Relaxed surfaces of RuZrSb (F-43m)

Miller indices refer to the conventional cell with roughly a = 6.3 Å. A slab's termination, or an adsorbate's site, needn't be the most stable one. Unless it was free, the lattice is the bulk crystal's, which may come from another functional.

A (111) slab (4 Ru, 4 Sb and 4 Zr atoms), relaxed in r2SCAN with the first 6 atoms held:
12
Lattice="4.4647 0 0 -2.2323 3.8665 0 0 0 27.7588" pbc="T T F"
Zr 0 0 11.145
Ru 0 2.578 12.057
Sb 2.232 1.289 12.968
Zr 0 2.578 14.791
Ru 2.232 1.289 15.702
Sb 0 0 16.613
Zr 2.232 1.289 7.659
Ru 0 0 8.459
Sb 0 2.578 9.317
Zr 2.232 1.289 18.387
Ru 0 0 19.382
Sb 0 2.578 20.068

A (100) slab (10 Ru, 10 Sb and 10 Zr atoms), relaxed in r2SCAN:
30
Lattice="6.314 0 0 0 6.314 0 0 0 30.785" pbc="T T F"
Ru 0 0 7.743
Zr 1.486 1.486 9.14
Sb 4.689 1.625 9.084
Sb 1.625 4.689 9.084
Zr 4.828 4.828 9.14
Ru 3.157 0 10.587
Ru 0 3.157 10.587
Sb 1.58 1.578 12.25
Zr 4.733 1.583 12.243
Zr 1.581 4.731 12.243
Sb 4.734 4.736 12.25
Ru 0 0 13.789
Ru 3.157 3.157 13.792
Zr 1.577 1.578 15.392
Sb 4.733 1.578 15.392
Sb 1.581 4.735 15.392
Zr 4.736 4.735 15.392
Ru 3.157 0 16.993
Ru 0 3.157 16.996
Sb 1.58 1.579 18.535
Zr 4.733 1.574 18.542
Zr 1.581 4.74 18.542
Sb 4.734 4.735 18.535
Ru 0 0 20.198
Ru 3.157 3.157 20.198
Zr 1.486 1.671 21.645
Zr 4.828 4.643 21.645
Sb 4.689 1.532 21.701
Sb 1.625 4.782 21.701
Ru 0 3.157 23.042

A (110) slab (7 Ru, 7 Sb and 7 Zr atoms), relaxed in r2SCAN:
21
Lattice="4.4647 0 0 0 6.314 0 0 0 28.394" pbc="T T F"
Sb 2.232 4.801 7.495
Ru 0 6.293 7.596
Zr 2.232 1.551 7.651
Ru 2.232 3.141 9.618
Zr 0 4.806 9.727
Sb 0 1.599 9.793
Zr 2.232 1.561 11.962
Sb 2.232 4.712 11.976
Ru 0 6.3 11.952
Sb 0 1.548 14.197
Ru 2.232 3.143 14.197
Zr 0 4.706 14.197
Zr 2.232 1.561 16.432
Sb 2.232 4.712 16.418
Ru 0 6.3 16.442
Sb 0 1.599 18.601
Zr 0 4.806 18.667
Ru 2.232 3.141 18.776
Zr 2.232 1.551 20.743
Ru 0 6.293 20.798
Sb 2.232 4.801 20.899

A (331) slab (10 Ru, 10 Sb and 10 Zr atoms), relaxed in r2SCAN with the first 12 atoms held:
30
Lattice="4.4647 0 0 2.2323 9.7305 0 0 0 28.761" pbc="T T F"
Zr 2.232 2.561 11.846
Ru 4.465 1.024 12.208
Sb 4.465 9.218 12.57
Zr 4.465 6.146 13.294
Ru 2.232 4.609 13.656
Sb 4.465 3.073 14.018
Zr 0 0 14.743
Ru 4.465 8.194 15.105
Sb 2.232 6.658 15.467
Zr 2.232 3.585 16.191
Ru 4.465 2.049 16.553
Sb 2.232 0.512 16.915
Zr 2.232 1.528 7.732
Ru 4.465 0.041 7.956
Sb 4.465 8.231 8.187
Zr 4.465 5.127 9.036
Ru 2.232 3.571 9.373
Sb 4.465 2.09 9.716
Zr 2.232 8.768 10.384
Ru 4.465 7.141 10.644
Sb 2.232 5.666 11.151
Zr 4.465 7.229 17.662
Ru 2.232 5.648 18.068
Sb 4.465 4.134 18.283
Zr 4.465 1.113 19.039
Ru 4.465 9.288 19.542
Sb 2.232 7.781 19.736
Zr 2.232 4.651 20.387
Ru 4.465 3.091 20.766
Sb 2.232 1.697 21.119
